Relaxed crystal structures

CoBe3 (P63/mmc), relaxed in r2SCAN:
{"group": "P6_3/mmc", "cell": {"a": 4.565, "c": 3.621}, "sites": [["Be", "6h", 0.8334, 0.6668, 0.25], ["Co", "2c", "1/3", "2/3", 0.25]]}

LiAl3 (P63/mmc), relaxed in PBEsol:
{"group": "P6_3/mmc", "cell": {"a": 5.639, "c": 4.662}, "sites": [["Al", "6h", 0.8333, 0.6666, 0.25], ["Li", "2c", "1/3", "2/3", 0.25]]}
